Relaxed structures: I-4 Cu2ZnSnS4(100) on P63mc ZnO(11-20)

1 cell of Cu2ZnSnS4(100) on 2 of ZnO(11-20), with [010] along [1-100]; the film is strained by +3.8% and −3.4% in the plane and +0.0% along its normal. The learned potential PET-MAD placed the film on the substrate, for up to three pairs of terminations. DFT then relaxed up to 6 Å on each side of the interface, with the rest of the substrate held and the rest of the film rigid, and the same atoms of each slab alone.

The strained slab of I-4 Cu2ZnSnS4(100) alone (18 Cu, 36 S, 9 Sn and 9 Zn atoms), relaxed in r2SCAN+rVV10:
72
Lattice="0 5.5981 0 -10.4037 0 0 0 0 38.4" pbc="T T F"
S -7.834 2.527 7.077
S -6.363 0.97 7.153
Sn -4.349 2.267 8.284
Zn -7.128 4.468 8.434
Cu -9.244 2.102 8.688
Cu -2.44 4.125 9.069
S -0.699 2.926 9.63
S -8.519 0.247 9.718
S -3.437 0.336 9.722
S -5.949 3.186 9.957
Cu -7.245 1.645 11.038
Zn -2.049 1.577 11.077
Sn -9.856 4.435 11.15
Cu -4.56 4.524 11.144
S -5.991 0.246 12.385
S -3.245 3.112 12.407
S -0.786 0.301 12.547
S -8.485 2.967 12.508
Cu -9.831 1.666 13.811
Sn -4.636 1.663 13.81
Zn -7.224 4.464 13.805
Cu -2.039 4.466 13.801
S -8.487 0.333 15.109
S -0.781 3.029 15.072
S -3.281 0.19 15.202
S -5.981 3.109 15.237
Cu -7.241 1.667 16.497
Zn -2.022 1.665 16.502
Sn -9.838 4.463 16.507
Cu -4.629 4.465 16.508
S -5.983 0.23 17.769
S -3.285 3.132 17.806
S -0.779 0.31 17.934
S -8.483 2.989 17.899
Cu -9.831 1.666 19.205
Sn -4.636 1.663 19.204
Zn -7.224 4.464 19.199
Cu -2.039 4.466 19.194
S -8.487 0.333 20.503
S -0.781 3.029 20.466
S -3.281 0.19 20.596
S -5.981 3.109 20.631
Cu -7.241 1.667 21.891
Zn -2.022 1.665 21.896
Sn -9.838 4.463 21.901
Cu -4.629 4.465 21.901
S -5.983 0.23 23.163
S -3.285 3.132 23.2
S -0.779 0.31 23.328
S -8.483 2.989 23.292
Cu -9.831 1.666 24.598
Sn -4.636 1.663 24.598
Zn -7.224 4.464 24.592
Cu -2.039 4.466 24.588
S -8.486 0.362 25.889
S -0.793 3.031 25.855
S -3.234 0.219 25.989
S -5.999 3.08 26.009
Cu -4.579 4.399 27.221
Zn -2.044 1.745 27.338
Sn -9.855 4.494 27.251
Cu -7.276 1.679 27.365
S -5.927 0.173 28.431
S -3.428 3.019 28.676
S -8.513 3.103 28.694
S -0.686 0.401 28.776
Cu -2.452 4.834 29.378
Cu -9.218 1.227 29.703
Zn -7.116 4.495 29.951
Sn -4.34 1.095 30.11
S -6.349 2.336 31.229
S -7.815 0.793 31.336

The interface (18 Cu, 56 O, 36 S, 9 Sn and 65 Zn atoms), relaxed in r2SCAN+rVV10:
184
Lattice="0 5.5981 0 -10.4037 0 0 0 0 60.48" pbc="T T F"
O -7.161 0.98 6.884
O -1.96 0.98 6.884
O -9.762 4.628 6.886
O -4.56 4.628 6.886
Zn -5.339 0.711 7.129
Zn -0.137 0.711 7.129
Zn -7.939 4.895 7.132
Zn -2.737 4.895 7.132
O -9.773 1.843 8.505
O -4.571 1.843 8.505
Zn -7.803 1.911 8.454
Zn -2.601 1.911 8.454
Zn -5.202 3.692 8.453
Zn 0 3.692 8.453
O -7.171 3.761 8.504
O -1.97 3.761 8.504
O -7.186 0.95 10.102
Zn -5.211 0.916 10.135
O -1.984 0.95 10.102
Zn -0.009 0.916 10.135
O -9.786 4.651 10.103
Zn -7.811 4.683 10.137
O -4.584 4.651 10.103
Zn -2.61 4.683 10.137
O -9.776 1.866 11.724
Zn -7.801 1.866 11.724
O -4.574 1.866 11.724
Zn -2.599 1.866 11.724
Zn -10.402 3.732 11.724
O -7.175 3.732 11.724
Zn -5.2 3.732 11.724
O -1.974 3.732 11.724
Zn -10.402 0.933 13.34
O -7.175 0.933 13.34
Zn -5.2 0.933 13.34
O -1.974 0.933 13.34
O -9.776 4.665 13.34
Zn -7.801 4.665 13.34
O -4.574 4.665 13.34
Zn -2.599 4.665 13.34
O -9.776 1.866 14.956
Zn -7.801 1.866 14.956
O -4.574 1.866 14.956
Zn -2.599 1.866 14.956
Zn -10.402 3.732 14.956
O -7.175 3.732 14.956
Zn -5.2 3.732 14.956
O -1.974 3.732 14.956
Zn -10.402 0.933 16.572
O -7.175 0.933 16.572
Zn -5.2 0.933 16.572
O -1.974 0.933 16.572
O -9.776 4.665 16.572
Zn -7.801 4.665 16.572
O -4.574 4.665 16.572
Zn -2.599 4.665 16.572
O -9.776 1.866 18.188
Zn -7.801 1.866 18.188
O -4.574 1.866 18.188
Zn -2.599 1.866 18.188
Zn -10.402 3.732 18.188
O -7.175 3.732 18.188
Zn -5.2 3.732 18.188
O -1.974 3.732 18.188
Zn -10.402 0.933 19.804
O -7.175 0.933 19.804
Zn -5.2 0.933 19.804
O -1.974 0.933 19.804
O -9.776 4.665 19.804
Zn -7.801 4.665 19.804
O -4.574 4.665 19.804
Zn -2.599 4.665 19.804
O -9.776 1.866 21.42
Zn -7.801 1.866 21.42
O -4.574 1.866 21.42
Zn -2.599 1.866 21.42
Zn -10.402 3.732 21.42
O -7.175 3.732 21.42
Zn -5.2 3.732 21.42
O -1.974 3.732 21.42
O -7.17 0.93 23.021
Zn -5.202 0.906 23.014
O -1.98 0.918 23.034
Zn -0.004 0.934 23.018
O -4.557 4.646 23.037
O -9.784 4.677 23.014
Zn -7.811 4.669 23.036
Zn -2.584 4.64 23.071
O -4.59 1.83 24.621
O -9.749 1.933 24.553
Zn -7.783 1.913 24.607
Zn -2.629 1.852 24.628
Zn -5.183 3.703 24.636
Zn -0.027 3.762 24.635
O -2.012 3.726 24.748
O -7.158 3.776 24.664
O -1.91 0.901 26.226
Zn -10.35 1.046 26.201
O -7.158 0.991 26.233
O -9.807 4.782 26.162
Zn -5.185 0.86 26.274
O -4.571 4.6 26.3
Zn -7.853 4.731 26.253
Zn -2.617 4.694 26.393
Zn -2.45 2.083 27.614
Zn -5.336 3.399 27.649
O -4.295 1.848 27.657
O -9.852 2.173 27.671
Zn -7.995 1.821 27.776
O -7.172 3.883 27.863
Zn -10.402 3.971 27.89
O -1.968 3.85 28.159
S -9.312 5.456 29.246
S -6.455 1.868 29.548
Cu -2.385 3.654 30.049
Sn -7.684 3.891 30.037
Cu -10.126 0.819 31.057
Zn -5.325 1.118 31.272
S -3.599 2.498 31.65
S -1.321 5.028 31.673
S -9.001 2.49 31.832
S -6.409 4.924 31.968
Cu -7.748 0.944 33.003
Zn -10.323 3.793 33.124
Sn -2.425 0.961 33.176
Cu -4.973 3.597 33.167
S -6.367 2.262 34.39
S -9.056 5.256 34.439
S -3.859 5.095 34.516
S -1.127 2.425 34.598
Cu -10.3 0.958 35.819
Zn -5.116 0.956 35.823
Sn -7.704 3.754 35.828
Cu -2.509 3.756 35.829
S -3.852 2.424 37.127
S -1.154 5.12 37.091
S -9.058 2.28 37.22
S -6.359 5.2 37.255
Cu -7.71 0.957 38.526
Sn -2.502 0.955 38.525
Zn -10.318 3.755 38.52
Cu -5.098 3.757 38.515
S -6.356 2.321 39.787
S -9.054 5.223 39.824
S -3.857 5.08 39.917
S -1.157 2.401 39.952
Cu -10.3 0.958 41.212
Zn -5.116 0.956 41.217
Sn -7.704 3.754 41.222
Cu -2.509 3.756 41.223
S -3.852 2.424 42.521
S -1.154 5.12 42.484
S -9.058 2.28 42.614
S -6.359 5.2 42.649
Cu -7.71 0.957 43.919
Sn -2.502 0.955 43.919
Zn -10.318 3.755 43.914
Cu -5.098 3.757 43.909
S -6.356 2.321 45.181
S -9.054 5.223 45.218
S -1.157 2.401 45.346
S -3.857 5.08 45.31
Cu -10.3 0.958 46.606
Zn -5.116 0.956 46.61
Sn -7.704 3.754 46.616
Cu -2.509 3.756 46.616
S -3.879 2.457 47.889
S -1.126 5.084 47.861
S -9.043 2.275 48.009
S -6.363 5.205 48.047
Sn -2.484 0.977 49.22
Zn -10.27 3.763 49.34
Cu -5.066 3.778 49.336
Cu -7.689 0.964 49.386
S -6.409 2.432 50.621
S -1.044 2.243 50.742
S -8.988 5.147 50.657
S -3.93 5.27 50.694
Cu -2.502 3.749 51.027
Zn -5.723 0.712 51.856
Cu -9.739 1.205 51.898
Sn -7.778 3.712 52.311
S -6.239 5.037 53.543
S -9.185 2.396 53.605

The strained slab of I-4 Cu2ZnSnS4(100) alone (18 Cu, 36 S, 9 Sn and 9 Zn atoms), relaxed in r2SCAN+rVV10:
72
Lattice="0 5.5981 0 -10.4037 0 0 0 0 38.4" pbc="T T F"
S -9.206 5.115 6.82
S -6.242 2.464 6.882
Sn -7.776 3.806 8.099
Cu -9.707 0.721 8.544
Zn -5.706 1.202 8.576
Cu -2.526 3.791 9.374
S -3.908 2.232 9.728
S -1.04 5.275 9.656
S -8.971 2.375 9.768
S -6.39 5.072 9.793
Cu -7.677 0.937 11.021
Cu -5.042 3.72 11.078
Zn -10.265 3.765 11.07
Sn -2.464 0.926 11.207
S -6.358 2.308 12.367
S -9.032 5.243 12.406
S -3.874 5.052 12.527
S -1.123 2.441 12.55
Cu -10.295 0.96 13.799
Zn -5.11 0.959 13.804
Sn -7.698 3.756 13.809
Cu -2.503 3.759 13.809
S -3.847 2.426 15.108
S -1.149 5.122 15.071
S -9.053 2.283 15.2
S -6.353 5.202 15.236
Cu -7.705 0.96 16.506
Sn -2.496 0.957 16.506
Zn -10.312 3.758 16.5
Cu -5.093 3.759 16.496
S -6.351 2.323 17.768
S -9.049 5.225 17.805
S -1.151 2.403 17.933
S -3.851 5.082 17.897
Cu -10.295 0.96 19.193
Zn -5.11 0.959 19.197
Sn -7.698 3.756 19.202
Cu -2.503 3.759 19.203
S -3.847 2.426 20.501
S -1.149 5.122 20.465
S -9.053 2.283 20.594
S -6.353 5.202 20.629
Cu -7.705 0.96 21.9
Sn -2.496 0.957 21.899
Zn -10.312 3.758 21.894
Cu -5.093 3.759 21.889
S -6.351 2.323 23.161
S -9.049 5.225 23.198
S -1.151 2.403 23.326
S -3.851 5.082 23.291
Cu -10.295 0.96 24.586
Zn -5.11 0.959 24.591
Sn -7.698 3.756 24.596
Cu -2.503 3.759 24.597
S -1.121 5.086 25.841
S -3.874 2.459 25.87
S -9.037 2.277 25.989
S -6.358 5.207 26.028
Sn -2.479 0.979 27.201
Zn -10.265 3.765 27.321
Cu -5.06 3.781 27.316
Cu -7.684 0.966 27.367
S -6.404 2.435 28.602
S -8.983 5.15 28.638
S -1.039 2.246 28.722
S -3.925 5.273 28.674
Cu -2.496 3.752 29.007
Zn -5.717 0.714 29.836
Cu -9.733 1.208 29.878
Sn -7.773 3.714 30.292
S -6.234 5.04 31.523
S -9.18 2.398 31.586
